Relaxed structures from a DFT study of one Zn atom on free-standing monolayer 1H-MoSe2 with a vacancy of one Mo and three of its Se neighbours (cut from the upper face)

They can include metastable forms and reference structures, such as a clean host or a free molecule. Learned potentials proposed many of the starting structures, and made any amorphous part.

A slab (Mo26Se51Zn), relaxed in r2SCAN+rVV10:
78
Lattice="14.8664 8.5831 0 -14.8664 8.5831 0 0 0 17" pbc="T T F"
Zn -0.029 15.683 5.845
Se -3.3 13.329 7.747
Se -0.001 13.335 7.71
Se 3.299 13.327 7.746
Se -3.284 1.942 7.785
Se 3.283 1.942 7.784
Se -1.632 4.72 7.837
Se 1.63 4.72 7.837
Se -8.266 4.775 7.814
Se -4.957 4.774 7.826
Se 4.956 4.774 7.825
Se 8.265 4.775 7.815
Se -6.592 7.633 7.82
Se -3.29 7.62 7.836
Se 3.289 7.62 7.836
Se 6.591 7.633 7.82
Se -9.891 7.667 7.767
Se 9.891 7.667 7.768
Se -8.252 10.497 7.823
Se -4.948 10.477 7.816
Se -1.638 10.47 7.84
Se 1.636 10.47 7.839
Se 4.947 10.477 7.815
Se 8.251 10.497 7.823
Se -0.001 7.585 7.863
Se -13.407 7.812 8.235
Se 13.408 7.814 8.243
Mo -1.651 14.271 9.343
Mo 1.651 14.271 9.341
Mo -9.95 5.753 9.437
Mo 9.949 5.753 9.438
Mo -11.481 8.618 9.416
Mo 11.478 8.619 9.419
Mo -1.691 2.827 9.499
Mo 1.69 2.827 9.498
Mo -4.956 2.863 9.476
Mo 4.955 2.862 9.475
Mo -6.612 5.73 9.476
Mo -3.299 5.711 9.486
Mo -0.001 5.652 9.507
Mo 3.297 5.711 9.485
Mo 6.61 5.729 9.476
Mo -8.249 8.578 9.476
Mo -4.947 8.58 9.488
Mo -1.649 8.569 9.503
Mo 1.648 8.569 9.503
Mo 4.946 8.58 9.488
Mo 8.247 8.578 9.477
Mo -6.592 11.445 9.469
Mo -3.304 11.449 9.468
Mo 3.303 11.449 9.468
Mo 6.59 11.445 9.469
Mo 0 11.476 9.478
Se 0 1.393 10.446
Se -4.967 4.764 11.134
Se 4.966 4.763 11.134
Se -9.935 7.623 11.12
Se -6.607 7.63 11.141
Se 6.606 7.63 11.142
Se 9.933 7.623 11.122
Se -11.566 10.428 11.15
Se -8.249 10.497 11.127
Se -4.944 10.501 11.136
Se -1.645 10.512 11.134
Se 1.644 10.512 11.134
Se 4.942 10.501 11.136
Se 8.247 10.497 11.127
Se -6.569 13.37 11.106
Se -3.251 13.41 11.082
Se 3.25 13.41 11.081
Se 6.567 13.37 11.106
Se 0.001 13.533 11.08
Se -1.672 4.686 11.155
Se 1.671 4.685 11.155
Se -3.303 7.617 11.154
Se 0 7.591 11.155
Se 3.302 7.617 11.154
Se 11.564 10.429 11.151

A slab (Mo26Se51Zn), relaxed in r2SCAN+rVV10:
78
Lattice="14.8664 8.5831 0 -14.8664 8.5831 0 0 0 17" pbc="T T F"
Se -3.251 1.957 6.848
Se 3.249 1.957 6.849
Se -9.885 7.661 6.809
Se 9.884 7.661 6.81
Se -13.256 7.767 6.849
Se 0 13.336 6.788
Se -3.286 13.355 6.795
Se 3.285 13.354 6.795
Se -1.614 4.719 6.88
Se 1.612 4.719 6.88
Se -8.258 4.772 6.861
Se -4.951 4.77 6.876
Se 4.95 4.77 6.876
Se 8.258 4.772 6.862
Se -6.598 7.637 6.877
Se -3.291 7.619 6.891
Se -0.001 7.599 6.914
Se 3.29 7.619 6.891
Se 6.597 7.637 6.877
Se 13.257 7.768 6.853
Se -8.263 10.496 6.869
Se -4.944 10.488 6.871
Se -1.641 10.483 6.883
Se 1.64 10.483 6.883
Se 4.943 10.488 6.871
Se 8.262 10.496 6.869
Mo -11.539 8.563 8.416
Mo 11.538 8.564 8.417
Mo -1.638 14.34 8.403
Mo 1.638 14.339 8.402
Mo -9.948 5.748 8.479
Mo -6.609 5.728 8.528
Mo -3.288 5.7 8.536
Mo 3.287 5.7 8.536
Mo 6.608 5.727 8.528
Mo 9.948 5.749 8.48
Mo -8.27 8.584 8.526
Mo -4.949 8.586 8.54
Mo 4.948 8.586 8.54
Mo 8.269 8.583 8.526
Mo -9.916 11.438 8.524
Mo -6.601 11.446 8.52
Mo 6.599 11.446 8.52
Mo 9.914 11.439 8.524
Mo -3.292 11.474 8.514
Mo 0 11.476 8.524
Mo 3.291 11.473 8.514
Mo -1.646 2.841 8.561
Mo 1.644 2.841 8.562
Mo -0.001 5.663 8.558
Mo -1.651 8.581 8.553
Mo 1.65 8.581 8.553
Zn 0.004 16.551 8.715
Se -0.001 1.518 9.895
Se -3.236 13.445 10.128
Se 3.235 13.445 10.128
Se 0 13.509 10.128
Se -1.666 4.693 10.212
Se 1.665 4.693 10.212
Se -4.959 4.755 10.184
Se 4.958 4.754 10.184
Se -9.977 7.617 10.152
Se -6.618 7.634 10.189
Se -3.304 7.617 10.2
Se -0.001 7.606 10.205
Se 3.303 7.617 10.2
Se 6.617 7.634 10.189
Se 9.976 7.618 10.152
Se -11.58 10.385 10.162
Se 11.578 10.386 10.163
Se -8.259 10.496 10.182
Se -4.939 10.515 10.181
Se -1.647 10.524 10.186
Se 1.647 10.524 10.186
Se 4.938 10.515 10.181
Se 8.258 10.496 10.182
Se -6.569 13.37 10.156
Se 6.568 13.37 10.156

A slab (Mo26Se51Zn), relaxed in r2SCAN+rVV10:
78
Lattice="14.8664 8.5831 0 -14.8664 8.5831 0 0 0 17" pbc="T T F"
Se -9.883 7.671 6.824
Se 9.881 7.671 6.824
Se -3.308 13.32 6.795
Se -0.001 13.3 6.75
Se 3.306 13.32 6.795
Se -3.244 1.969 6.868
Se 3.242 1.97 6.868
Se -1.604 4.721 6.917
Se 1.602 4.721 6.917
Se -8.254 4.771 6.877
Se -4.944 4.773 6.898
Se 4.942 4.773 6.898
Se 8.252 4.771 6.878
Se -6.594 7.634 6.897
Se -3.286 7.612 6.921
Se -0.001 7.594 6.945
Se 3.284 7.612 6.921
Se 6.592 7.634 6.897
Se -13.26 7.73 6.924
Se 13.258 7.73 6.926
Se -8.267 10.501 6.888
Se -4.951 10.476 6.889
Se -1.641 10.469 6.904
Se 1.639 10.469 6.904
Se 4.949 10.476 6.889
Se 8.265 10.5 6.888
Zn -0.001 0.798 7.75
Mo -11.534 8.591 8.433
Mo 11.531 8.592 8.433
Mo -1.642 14.3 8.357
Mo 1.64 14.3 8.357
Mo -4.945 2.861 8.545
Mo 4.943 2.861 8.545
Mo -6.607 5.726 8.548
Mo 6.605 5.726 8.548
Mo -9.949 5.75 8.49
Mo 9.947 5.75 8.49
Mo -8.267 8.583 8.542
Mo 8.265 8.582 8.542
Mo -6.6 11.445 8.538
Mo 6.598 11.445 8.538
Mo -3.299 11.462 8.531
Mo -0.001 11.483 8.53
Mo 3.297 11.462 8.531
Mo -1.624 2.833 8.579
Mo 1.622 2.833 8.58
Mo -3.285 5.695 8.57
Mo -0.001 5.67 8.6
Mo 3.284 5.695 8.57
Mo -4.949 8.581 8.564
Mo -1.649 8.578 8.582
Mo 1.647 8.578 8.582
Mo 4.948 8.581 8.564
Se 0 1.586 10.102
Se -3.229 13.442 10.12
Se 3.227 13.442 10.12
Se -0.001 13.567 10.098
Se -1.658 4.691 10.25
Se 1.657 4.692 10.25
Se -4.961 4.754 10.211
Se 4.959 4.753 10.211
Se -9.98 7.626 10.162
Se -6.622 7.631 10.21
Se -3.304 7.616 10.229
Se -0.001 7.614 10.243
Se 3.303 7.616 10.229
Se 6.619 7.631 10.21
Se 9.977 7.626 10.162
Se -11.588 10.4 10.19
Se 11.586 10.4 10.19
Se -8.261 10.495 10.196
Se -4.941 10.511 10.202
Se -1.644 10.533 10.203
Se 1.642 10.533 10.203
Se 4.94 10.512 10.202
Se 8.259 10.495 10.196
Se -6.565 13.372 10.171
Se 6.563 13.372 10.171

A slab (Mo26Se51Zn), relaxed in r2SCAN+rVV10:
78
Lattice="14.8664 8.5831 0 -14.8664 8.5831 0 0 0 17" pbc="T T F"
Se -3.206 1.947 6.838
Se -1.609 4.719 6.848
Se 4.927 4.748 6.814
Se -8.295 4.794 6.844
Se -4.961 4.767 6.818
Se 8.278 4.781 6.794
Se -6.638 7.633 6.819
Se -3.303 7.619 6.811
Se 0.002 7.588 6.843
Se 3.29 7.603 6.819
Se 6.617 7.636 6.8
Se 9.968 7.68 6.788
Se -8.292 10.479 6.814
Se -4.946 10.498 6.8
Se -1.639 10.496 6.816
Se 1.647 10.489 6.818
Se 4.945 10.498 6.811
Se 8.268 10.501 6.816
Se -3.233 13.378 6.788
Se 0.082 13.419 6.838
Se 3.28 13.416 6.849
Se 3.166 1.829 6.872
Se 1.604 4.664 6.871
Se -10.026 7.643 6.873
Se 13.55 7.826 7.104
Zn -14.332 8.885 8.287
Mo 6.609 5.723 8.447
Mo 9.961 5.752 8.442
Mo 11.583 8.588 8.438
Mo -6.607 11.448 8.447
Mo -1.639 14.322 8.439
Mo 4.927 2.846 8.476
Mo -4.95 2.862 8.477
Mo -6.613 5.729 8.481
Mo -3.3 5.714 8.474
Mo -0.006 5.678 8.52
Mo 3.283 5.697 8.486
Mo -8.291 8.58 8.486
Mo -4.962 8.589 8.46
Mo -1.657 8.58 8.472
Mo 1.653 8.577 8.48
Mo 4.956 8.577 8.46
Mo 8.285 8.582 8.464
Mo 6.601 11.443 8.472
Mo -3.293 11.47 8.464
Mo 0.002 11.451 8.477
Mo 3.297 11.454 8.475
Mo 4.914 14.325 8.521
Mo 1.628 2.832 8.596
Mo -1.648 2.893 8.583
Mo -11.599 8.579 8.599
Mo 1.679 14.295 8.585
Se -0.1 1.799 10.145
Se -4.959 4.764 10.132
Se 4.967 4.763 10.117
Se 8.285 4.785 10.086
Se -6.612 7.642 10.129
Se -3.316 7.636 10.123
Se -0.004 7.63 10.139
Se 3.31 7.621 10.128
Se 6.622 7.624 10.109
Se 9.972 7.621 10.12
Se -8.259 10.506 10.117
Se -4.954 10.508 10.109
Se -1.657 10.495 10.124
Se 1.645 10.491 10.132
Se 4.953 10.479 10.123
Se 8.259 10.486 10.124
Se 6.604 13.35 10.139
Se -3.282 13.411 10.12
Se 3.316 1.918 10.213
Se -1.693 4.777 10.191
Se 1.657 4.751 10.204
Se -9.922 7.645 10.206
Se 11.546 10.42 10.151
Se 3.289 13.314 10.191
Se -0.072 13.374 10.152
Se 1.515 16.18 10.153

A slab (Mo26Se51Zn), relaxed in r2SCAN+rVV10:
78
Lattice="14.8664 8.5831 0 -14.8664 8.5831 0 0 0 17" pbc="T T F"
Se -0.005 2.186 6.583
Se -3.339 1.939 6.955
Se 3.331 1.94 6.953
Se -1.691 4.838 6.957
Se 1.682 4.839 6.956
Se -9.88 7.636 7.002
Se 9.874 7.636 7.004
Se -3.336 13.287 6.993
Se -0.005 13.27 6.951
Se 3.327 13.286 6.992
Se -4.973 4.763 7.077
Se 4.965 4.764 7.076
Se -6.607 7.621 7.102
Se -3.321 7.64 7.092
Se 3.313 7.641 7.091
Se 6.6 7.622 7.103
Se -0.004 7.667 7.061
Se -8.266 10.488 7.095
Se -4.977 10.467 7.099
Se -1.656 10.477 7.091
Se 1.647 10.477 7.091
Se 4.969 10.467 7.099
Se 8.257 10.488 7.096
Se -6.616 13.339 7.095
Se 6.608 13.339 7.095
Se -1.531 16.27 7.258
Se 1.526 16.269 7.253
Zn -0.001 0.698 8.541
Mo -1.605 2.889 8.486
Mo 1.598 2.889 8.485
Mo -0.004 5.702 8.645
Mo -11.541 8.587 8.58
Mo 11.533 8.586 8.583
Mo -1.67 14.224 8.564
Mo 1.662 14.224 8.563
Mo -4.922 2.85 8.718
Mo 4.912 2.849 8.716
Mo -3.302 5.707 8.717
Mo 3.293 5.708 8.716
Mo -8.284 8.566 8.742
Mo -1.657 8.575 8.745
Mo 1.649 8.575 8.745
Mo 8.276 8.566 8.744
Mo -3.318 11.441 8.738
Mo 3.31 11.441 8.738
Mo -0.005 11.465 8.728
Mo -4.914 14.321 8.701
Mo 4.905 14.321 8.7
Mo -6.61 5.714 8.752
Mo 6.602 5.714 8.752
Mo -4.964 8.573 8.767
Mo 4.956 8.573 8.768
Mo -6.615 11.432 8.756
Mo 6.606 11.432 8.756
Se -3.1 1.845 10.268
Se 3.09 1.844 10.266
Se 1.587 4.65 10.283
Se -1.595 4.65 10.284
Se -10.022 7.643 10.349
Se -3.25 13.399 10.344
Se 3.241 13.4 10.343
Se -0.004 13.545 10.315
Se -4.933 4.74 10.391
Se 4.924 4.74 10.391
Se -6.634 7.62 10.414
Se -3.295 7.594 10.405
Se -0.004 7.573 10.37
Se 3.286 7.594 10.405
Se 6.626 7.619 10.415
Se 10.013 7.642 10.351
Se -8.311 10.482 10.393
Se -4.957 10.49 10.417
Se -1.648 10.502 10.391
Se 1.64 10.503 10.391
Se 4.948 10.49 10.417
Se 8.302 10.483 10.394
Se -6.573 13.367 10.383
Se 6.564 13.367 10.383

A slab (Mo26Se51Zn), relaxed in r2SCAN+rVV10:
78
Lattice="14.8664 8.5831 0 -14.8664 8.5831 0 0 0 17" pbc="T T F"
Se -0.01 2.025 6.688
Se 1.749 16.144 6.689
Se 11.528 10.497 6.847
Se -0.011 13.316 6.846
Se 3.357 1.937 6.854
Se -1.683 4.837 6.863
Se 1.683 4.806 6.875
Se -9.862 7.636 6.876
Se 9.835 7.614 6.886
Se -3.354 13.292 6.886
Se 3.348 13.289 6.863
Se -4.962 4.755 6.974
Se 4.958 4.769 6.978
Se 8.236 4.754 6.993
Se -6.596 7.621 6.991
Se -3.312 7.638 6.992
Se 3.303 7.643 6.991
Se 6.578 7.624 6.996
Se -0.001 7.656 6.972
Se -8.256 10.491 6.979
Se -4.974 10.466 6.996
Se -1.658 10.487 6.986
Se 1.638 10.49 6.974
Se 4.959 10.478 6.992
Se 8.254 10.486 6.986
Se 6.63 13.336 6.972
Se 13.39 7.73 7.289
Zn 0.616 0.356 8.392
Mo -1.604 2.892 8.382
Mo 1.638 2.865 8.443
Mo -11.566 8.568 8.443
Mo 1.703 14.329 8.383
Mo 11.465 8.558 8.472
Mo -1.722 14.232 8.472
Mo -4.92 2.839 8.608
Mo 4.934 2.848 8.612
Mo -9.938 5.74 8.565
Mo -6.602 5.712 8.642
Mo -3.289 5.701 8.619
Mo 0.003 5.689 8.565
Mo 3.287 5.711 8.621
Mo 9.934 5.734 8.6
Mo -8.277 8.573 8.621
Mo -1.654 8.583 8.644
Mo 1.647 8.591 8.642
Mo 8.255 8.564 8.636
Mo -3.322 11.449 8.636
Mo 6.607 11.441 8.644
Mo 0 11.485 8.608
Mo 3.294 11.466 8.619
Mo 6.59 5.72 8.651
Mo -4.959 8.57 8.662
Mo 4.943 8.585 8.662
Mo -6.616 11.429 8.651
Se -3.086 1.813 10.155
Se 3.152 1.819 10.175
Se -1.595 4.65 10.198
Se 1.602 4.655 10.211
Se -10.034 7.642 10.212
Se 3.231 13.458 10.198
Se 0.028 13.586 10.155
Se -4.928 4.731 10.281
Se 4.922 4.74 10.291
Se -8.3 4.79 10.27
Se 8.278 4.779 10.281
Se -6.636 7.618 10.303
Se -3.291 7.596 10.302
Se -0.001 7.582 10.27
Se 3.28 7.609 10.303
Se 6.606 7.629 10.312
Se 9.969 7.633 10.261
Se -8.3 10.474 10.291
Se -4.956 10.488 10.312
Se -1.638 10.523 10.281
Se 1.634 10.531 10.281
Se 4.934 10.516 10.302
Se 8.295 10.485 10.282
Se -3.27 13.399 10.261

A slab (Mo26Se51Zn), relaxed in r2SCAN+rVV10:
78
Lattice="14.8664 8.5831 0 -14.8664 8.5831 0 0 0 17" pbc="T T F"
Se -3.201 1.936 6.81
Se -1.603 4.717 6.837
Se 4.936 4.745 6.797
Se -8.287 4.801 6.829
Se -4.948 4.77 6.804
Se 8.284 4.782 6.757
Se -6.621 7.637 6.798
Se -3.286 7.623 6.79
Se 0.016 7.587 6.829
Se 3.305 7.612 6.798
Se 6.631 7.642 6.772
Se 9.986 7.678 6.751
Se -8.288 10.483 6.797
Se -4.932 10.503 6.772
Se -1.625 10.5 6.789
Se 1.659 10.494 6.804
Se 4.959 10.507 6.79
Se 8.282 10.507 6.789
Se -3.223 13.39 6.751
Se 0.077 13.423 6.81
Se 3.285 13.418 6.838
Se 3.13 1.806 6.901
Se 1.623 4.664 6.879
Se -10.015 7.655 6.88
Se -1.362 16.378 6.901
Mo 6.626 5.726 8.418
Mo 9.968 5.753 8.4
Mo -4.945 8.596 8.436
Mo 4.973 8.584 8.436
Mo 8.304 8.586 8.431
Mo 11.614 8.577 8.421
Mo -6.593 11.456 8.418
Mo -3.278 11.479 8.431
Mo -1.631 14.35 8.421
Mo 4.934 2.847 8.469
Mo -4.938 2.856 8.455
Mo -9.942 5.746 8.51
Mo -6.6 5.734 8.462
Mo -3.288 5.722 8.458
Mo 0.006 5.681 8.51
Mo 3.303 5.714 8.469
Mo -8.265 8.584 8.469
Mo -1.644 8.588 8.452
Mo 1.667 8.581 8.462
Mo 6.617 11.447 8.452
Mo 0.006 11.459 8.456
Mo 3.312 11.456 8.459
Mo -1.662 2.889 8.567
Mo 1.674 2.86 8.641
Mo -11.552 8.601 8.641
Mo 1.672 14.281 8.567
Zn 14.181 8.187 9.26
Se -0.052 1.824 10.074
Se -8.247 4.767 10.123
Se -4.949 4.763 10.112
Se 4.992 4.775 10.096
Se 8.301 4.791 10.056
Se -6.586 7.647 10.111
Se -3.303 7.645 10.103
Se 0.006 7.639 10.123
Se 3.331 7.637 10.111
Se 6.643 7.628 10.08
Se 9.988 7.616 10.083
Se 11.552 10.412 10.132
Se -8.234 10.517 10.096
Se -4.938 10.52 10.08
Se -1.65 10.505 10.103
Se 1.651 10.497 10.112
Se 4.971 10.482 10.104
Se 8.274 10.483 10.103
Se -3.276 13.423 10.083
Se -0.073 13.379 10.132
Se 1.554 16.207 10.074
Se 3.36 1.939 10.249
Se -1.69 4.777 10.176
Se 1.69 4.792 10.205
Se -9.87 7.648 10.205
Se 3.293 13.312 10.176

A slab (Mo26Se51), relaxed in r2SCAN+rVV10:
77
Lattice="14.8664 8.5831 0 -14.8664 8.5831 0 0 0 17" pbc="T T F"
Se -9.92 7.679 6.846
Se 9.858 7.68 6.847
Se -3.35 13.323 6.803
Se -0.032 13.327 6.769
Se 3.286 13.323 6.803
Se -3.319 1.951 6.859
Se 3.254 1.952 6.857
Se -1.666 4.734 6.91
Se 1.599 4.732 6.911
Se -4.99 4.783 6.904
Se 4.924 4.783 6.904
Se 8.228 4.783 6.891
Se -6.627 7.642 6.901
Se -3.325 7.63 6.914
Se -0.033 7.595 6.937
Se 3.258 7.629 6.913
Se 6.56 7.641 6.9
Se -8.285 10.505 6.902
Se -4.985 10.482 6.892
Se -1.671 10.478 6.906
Se 1.605 10.478 6.906
Se 4.919 10.482 6.892
Se 8.22 10.505 6.901
Se 6.573 13.365 6.89
Se -13.412 7.811 7.253
Se 13.349 7.813 7.26
Mo -1.7 14.286 8.374
Mo 1.635 14.286 8.373
Mo 9.917 5.759 8.51
Mo -11.522 8.623 8.486
Mo 11.458 8.625 8.491
Mo -6.625 11.454 8.548
Mo -3.336 11.457 8.538
Mo -0.033 11.492 8.537
Mo 3.27 11.457 8.537
Mo 6.559 11.454 8.547
Mo 4.885 14.341 8.51
Mo -1.724 2.836 8.565
Mo 1.658 2.834 8.565
Mo 4.923 2.87 8.554
Mo -6.645 5.738 8.556
Mo -3.331 5.721 8.563
Mo -0.034 5.663 8.582
Mo 3.264 5.72 8.563
Mo 6.579 5.738 8.556
Mo -8.283 8.589 8.557
Mo -4.98 8.589 8.567
Mo -1.681 8.581 8.577
Mo 1.614 8.581 8.577
Mo 4.913 8.588 8.567
Mo 8.216 8.588 8.556
Mo 9.878 11.453 8.553
Se -0.033 1.381 9.479
Se -3.271 13.423 10.14
Se 3.206 13.423 10.14
Se -0.033 13.573 10.121
Se -1.703 4.691 10.228
Se 1.636 4.69 10.228
Se -4.998 4.773 10.212
Se 4.931 4.772 10.212
Se 8.269 4.796 10.184
Se -9.976 7.629 10.195
Se -6.641 7.639 10.222
Se -3.333 7.628 10.231
Se -0.033 7.602 10.23
Se 3.266 7.627 10.231
Se 6.574 7.639 10.222
Se 9.908 7.63 10.195
Se -11.603 10.434 10.221
Se 11.538 10.438 10.223
Se -8.282 10.507 10.208
Se -4.972 10.513 10.212
Se -1.673 10.53 10.203
Se 1.607 10.53 10.203
Se 4.906 10.512 10.211
Se 8.216 10.506 10.207
Se 6.532 13.378 10.184
